Relaxed structures from a DFT study of N2O adsorbed on bare InP(110)

They can include metastable forms and reference structures, such as a clean host or a free molecule. Learned potentials proposed many of the starting structures, and made any amorphous part.

A slab (In30N2OP30), relaxed in r2SCAN+rVV10 with the first 24 atoms held:
63
Lattice="12.4857 0 0 0 11.7716 0 0 0 26" pbc="T T F"
P 2.082 1.655 5
P 6.243 1.657 5.001
P 10.404 1.655 5
P 2.081 7.543 5.002
P 6.243 7.545 5.001
P 10.405 7.543 5.002
In 0 0.414 5.651
In 4.163 0.413 5.651
In 8.323 0.413 5.651
In 0 6.3 5.651
In 4.162 6.301 5.651
In 8.323 6.301 5.651
In 2.083 2.927 7.23
In 6.243 2.928 7.231
In 10.403 2.927 7.23
In 2.08 8.813 7.234
In 6.243 8.815 7.232
In 10.406 8.813 7.234
P 0 4.403 7.308
P 4.162 4.407 7.311
P 8.323 4.407 7.311
P 0 10.293 7.313
P 4.161 10.292 7.313
P 8.325 10.292 7.313
In 4.168 0.016 9.386
In 8.324 0.011 9.392
In 12.481 0.018 9.386
P 2.082 1.509 9.388
P 6.246 1.515 9.393
P 10.402 1.516 9.392
In 4.163 5.89 9.396
In 8.323 5.892 9.392
In 12.484 5.888 9.392
P 2.08 7.386 9.382
P 6.243 7.39 9.389
P 10.405 7.389 9.39
In 2.081 2.926 11.545
P 0.004 4.412 11.479
P 4.159 4.413 11.484
P 8.324 4.407 11.476
In 2.079 8.822 11.52
In 6.247 8.807 11.547
In 10.403 8.803 11.549
P 4.168 10.287 11.453
P 8.326 10.289 11.468
P 12.478 10.288 11.452
In 6.239 2.932 11.554
In 10.409 2.933 11.553
In 4.174 0.399 13.117
In 8.323 0.413 13.126
In 12.47 0.399 13.117
In 8.327 6.3 13.139
In 0.005 6.297 13.158
In 4.167 6.307 13.155
P 2.083 7.581 13.749
P 2.079 1.617 13.758
P 6.242 1.652 13.782
P 10.404 1.653 13.782
P 10.406 7.545 13.788
P 6.251 7.551 13.787
O 0.844 4.568 15.376
N 2.022 4.581 15.448
N 3.145 4.61 15.488

A slab (In30N2OP30), relaxed in r2SCAN+rVV10 with the first 24 atoms held:
63
Lattice="12.4857 0 0 0 11.7716 0 0 0 26" pbc="T T F"
P 2.082 1.655 5
P 6.243 1.657 5.001
P 10.404 1.655 5
P 2.081 7.543 5.002
P 6.243 7.545 5.001
P 10.405 7.543 5.002
In 0 0.414 5.651
In 4.163 0.413 5.651
In 8.323 0.413 5.651
In 0 6.3 5.651
In 4.162 6.301 5.651
In 8.323 6.301 5.651
In 2.083 2.927 7.23
In 6.243 2.928 7.231
In 10.403 2.927 7.23
In 2.08 8.813 7.234
In 6.243 8.815 7.232
In 10.406 8.813 7.234
P 0 4.403 7.308
P 4.162 4.407 7.311
P 8.323 4.407 7.311
P 0 10.293 7.313
P 4.161 10.292 7.313
P 8.325 10.292 7.313
In 0 0.008 9.393
In 4.16 0.006 9.395
In 8.324 0.005 9.397
P 2.08 1.505 9.389
P 6.243 1.502 9.381
P 10.405 1.505 9.389
In 0 5.893 9.389
In 4.157 5.902 9.385
In 8.329 5.902 9.385
P 2.078 7.399 9.393
P 6.243 7.395 9.389
P 10.408 7.399 9.394
In 2.079 2.918 11.549
In 6.241 2.937 11.519
In 10.408 2.921 11.547
P 0.001 4.403 11.467
P 4.154 4.402 11.452
P 8.33 4.401 11.453
In 6.242 8.811 11.546
P 0 10.293 11.476
P 4.166 10.298 11.48
P 8.32 10.298 11.484
In 2.084 8.818 11.553
In 10.401 8.818 11.554
In 0.003 0.414 13.139
In -0.001 6.298 13.125
In 4.146 6.285 13.116
In 8.336 6.285 13.117
In 4.167 0.412 13.158
In 8.329 0.42 13.156
P 6.245 1.696 13.748
P 2.081 1.66 13.788
P 10.413 1.665 13.787
P 2.08 7.539 13.782
P 6.24 7.502 13.758
P 10.403 7.537 13.782
O 5.022 10.449 15.382
N 6.201 10.464 15.44
N 7.325 10.496 15.468

A slab (In30N2OP30), relaxed in r2SCAN+rVV10 with the first 24 atoms held:
63
Lattice="12.4857 0 0 0 11.7716 0 0 0 26" pbc="T T F"
P 2.082 1.655 5
P 6.243 1.657 5.001
P 10.404 1.655 5
P 2.081 7.543 5.002
P 6.243 7.545 5.001
P 10.405 7.543 5.002
In 0 0.414 5.651
In 4.163 0.413 5.651
In 8.323 0.413 5.651
In 0 6.3 5.651
In 4.162 6.301 5.651
In 8.323 6.301 5.651
In 2.083 2.927 7.23
In 6.243 2.928 7.231
In 10.403 2.927 7.23
In 2.08 8.813 7.234
In 6.243 8.815 7.232
In 10.406 8.813 7.234
P 0 4.403 7.308
P 4.162 4.407 7.311
P 8.323 4.407 7.311
P 0 10.293 7.313
P 4.161 10.292 7.313
P 8.325 10.292 7.313
In -0.001 0.022 9.378
In 8.318 0.003 9.397
P 2.087 1.512 9.398
P 6.237 1.5 9.384
P 10.4 1.509 9.394
In 4.175 5.908 9.385
In 8.323 5.873 9.393
In 12.477 5.917 9.373
P 2.086 7.394 9.392
P 6.262 7.386 9.377
P 10.385 7.382 9.368
In 4.166 11.763 9.431
In 2.078 3.092 11.439
P 12.469 10.218 11.398
In 10.399 2.933 11.547
P 4.208 4.444 11.481
P 8.313 4.397 11.475
P 12.445 4.462 11.468
In 6.263 8.775 11.543
In 10.373 8.775 11.526
P 4.196 10.248 11.494
P 8.323 10.293 11.48
In 6.242 2.882 11.555
In 2.107 8.794 11.567
In 12.304 0.291 13.058
In 8.32 0.417 13.148
In 8.324 6.283 13.146
In 4.173 6.323 13.168
In 12.48 6.334 13.158
P 2.098 1.356 13.281
In 4.323 0.169 13.362
P 6.282 1.684 13.793
P 10.4 1.669 13.803
P 6.264 7.55 13.8
P 2.083 7.553 13.809
P 10.388 7.561 13.785
N 2.124 1.853 15.013
O 3.559 0.142 15.408
N 2.81 1.149 15.789

A slab (In30N2OP30), relaxed in r2SCAN+rVV10 with the first 24 atoms held:
63
Lattice="12.4857 0 0 0 11.7716 0 0 0 26" pbc="T T F"
P 2.082 1.655 5
P 6.243 1.657 5.001
P 10.404 1.655 5
P 2.081 7.543 5.002
P 6.243 7.545 5.001
P 10.405 7.543 5.002
In 0 0.414 5.651
In 4.163 0.413 5.651
In 8.323 0.413 5.651
In 0 6.3 5.651
In 4.162 6.301 5.651
In 8.323 6.301 5.651
In 2.083 2.927 7.23
In 6.243 2.928 7.231
In 10.403 2.927 7.23
In 2.08 8.813 7.234
In 6.243 8.815 7.232
In 10.406 8.813 7.234
P 0 4.403 7.308
P 4.162 4.407 7.311
P 8.323 4.407 7.311
P 0 10.293 7.313
P 4.161 10.292 7.313
P 8.325 10.292 7.313
P 2.08 7.353 9.314
In 4.185 0.006 9.397
In 12.463 0.007 9.397
P 2.082 1.471 9.363
P 6.251 1.526 9.416
P 10.396 1.526 9.416
In 4.181 5.889 9.394
In 8.324 5.896 9.403
In 12.467 5.886 9.391
P 6.245 7.398 9.393
P 10.404 7.397 9.393
In 8.324 11.767 9.416
In 2.081 8.857 11.355
In 2.082 2.918 11.474
P 0.037 4.435 11.47
P 4.126 4.436 11.471
P 8.324 4.451 11.514
P 8.324 10.243 11.495
P 4.167 10.291 11.498
P 12.481 10.292 11.498
In 6.231 2.979 11.572
In 10.417 2.979 11.572
In 6.22 8.768 11.58
In 10.428 8.768 11.581
O 2.081 7.343 12.793
In 0.001 0.449 13.128
In 4.162 0.449 13.128
In 8.324 0.406 13.11
In 8.324 6.331 13.232
In 0.285 6.226 13.277
In 3.877 6.226 13.279
P 2.082 1.701 13.749
P 6.253 1.662 13.779
P 10.395 1.662 13.779
P 6.093 7.505 13.804
P 10.556 7.505 13.804
P 2.08 5.187 15.048
N 2.08 6.646 15.901
N 2.08 7.566 16.549

A slab (In30N2OP30), relaxed in r2SCAN+rVV10 with the first 24 atoms held:
63
Lattice="12.4857 0 0 0 11.7716 0 0 0 26" pbc="T T F"
P 2.082 1.655 5
P 6.243 1.657 5.001
P 10.404 1.655 5
P 2.081 7.543 5.002
P 6.243 7.545 5.001
P 10.405 7.543 5.002
In 0 0.414 5.651
In 4.163 0.413 5.651
In 8.323 0.413 5.651
In 0 6.3 5.651
In 4.162 6.301 5.651
In 8.323 6.301 5.651
In 2.083 2.927 7.23
In 6.243 2.928 7.231
In 10.403 2.927 7.23
In 2.08 8.813 7.234
In 6.243 8.815 7.232
In 10.406 8.813 7.234
P 0 4.403 7.308
P 4.162 4.407 7.311
P 8.323 4.407 7.311
P 0 10.293 7.313
P 4.161 10.292 7.313
P 8.325 10.292 7.313
P 6.243 7.348 9.336
In 0.002 0.013 9.394
In 4.162 0.012 9.4
In 8.324 0.014 9.397
P 2.082 1.513 9.391
P 6.243 1.518 9.399
P 10.405 1.513 9.391
In -0.001 5.888 9.393
In 4.143 5.886 9.39
In 8.343 5.887 9.39
P 2.076 7.394 9.397
P 10.41 7.396 9.396
In 6.243 8.787 11.437
P 0.001 4.402 11.476
P 4.164 4.42 11.482
P 8.32 4.426 11.483
P 0.003 10.294 11.473
P 4.174 10.285 11.469
P 8.315 10.282 11.469
In 2.088 2.917 11.559
In 6.244 2.925 11.572
In 10.396 2.923 11.556
In 2.088 8.818 11.552
In 10.405 8.817 11.553
In 0.001 0.418 13.138
In 8.306 0.389 13.15
In 0.001 6.298 13.129
In 4.177 0.357 13.194
In 4.053 6.252 13.212
In 8.444 6.257 13.217
P 6.247 7.475 13.69
P 2.09 1.646 13.778
P 10.393 1.643 13.779
P 6.244 1.659 13.79
P 2.036 7.582 13.815
P 10.458 7.589 13.818
O 6.239 8.532 14.773
N 4.156 10.607 15.438
N 4.157 10.162 16.436

A slab (In30N2OP30), relaxed in r2SCAN+rVV10 with the first 24 atoms held:
63
Lattice="12.4857 0 0 0 11.7716 0 0 0 26" pbc="T T F"
P 2.082 1.655 5
P 6.243 1.657 5.001
P 10.404 1.655 5
P 2.081 7.543 5.002
P 6.243 7.545 5.001
P 10.405 7.543 5.002
In 0 0.414 5.651
In 4.163 0.413 5.651
In 8.323 0.413 5.651
In 0 6.3 5.651
In 4.162 6.301 5.651
In 8.323 6.301 5.651
In 2.083 2.927 7.23
In 6.243 2.928 7.231
In 10.403 2.927 7.23
In 2.08 8.813 7.234
In 6.243 8.815 7.232
In 10.406 8.813 7.234
P 0 4.403 7.308
P 4.162 4.407 7.311
P 8.323 4.407 7.311
P 0 10.293 7.313
P 4.161 10.292 7.313
P 8.325 10.292 7.313
In 0.003 0.007 9.399
In 8.319 0.006 9.398
P 2.086 1.507 9.401
P 6.238 1.509 9.402
P 10.404 1.499 9.386
In 4.161 5.895 9.378
In 8.362 5.908 9.369
In 12.448 5.907 9.366
P 2.063 7.36 9.355
P 6.26 7.358 9.352
P 10.405 7.444 9.408
In 4.163 11.758 9.448
P 8.36 4.433 11.439
P 12.448 4.437 11.438
In 10.405 2.912 11.542
In 2.051 2.998 11.502
In 6.271 2.993 11.509
P 4.162 4.431 11.464
In 2.058 8.734 11.514
In 6.268 8.731 11.509
P 4.164 10.155 11.477
P 0.027 10.299 11.492
P 8.293 10.301 11.485
In 10.401 8.854 11.59
O 4.174 10.808 12.926
In 0.012 0.425 13.145
In 4.157 6.316 13.143
In 8.332 6.29 13.135
In 12.478 6.294 13.135
In 8.303 0.398 13.174
In 4.162 0.994 13.569
P 10.402 1.654 13.775
P 1.9 1.943 13.845
P 6.421 1.944 13.847
P 2.062 7.534 13.791
P 6.258 7.528 13.786
P 10.403 7.543 13.796
N 8.249 10.494 15.404
N 8.244 9.923 16.335
